Relaxed surfaces of Sc3GeSe2 (Immm)

Miller indices refer to the conventional cell with roughly a = 3.9 Å, b = 5.5 Å, c = 11.7 Å. A slab's termination, or an adsorbate's site, needn't be the most stable one. Unless it was free, the lattice is the bulk crystal's, which may come from another functional.

A (001) slab (3 Ge, 9 Sc and 6 Se atoms), relaxed in r2SCAN:
18
Lattice="3.8762 0 0 0 5.4658 0 0 0 30.5544" pbc="T T F"
Se 1.938 0 7.389
Sc 1.938 2.733 7.775
Sc 0 0 9.341
Ge 0 2.733 9.468
Sc 1.938 2.733 11.323
Se 1.938 0 11.395
Se 0 2.733 13.316
Sc 0 0 13.419
Ge 1.938 0 15.277
Sc 1.938 2.733 15.277
Sc 0 0 17.135
Se 0 2.733 17.238
Se 1.938 0 19.16
Sc 1.938 2.733 19.232
Ge 0 2.733 21.086
Sc 0 0 21.213
Sc 1.938 2.733 22.78
Se 1.938 0 23.165
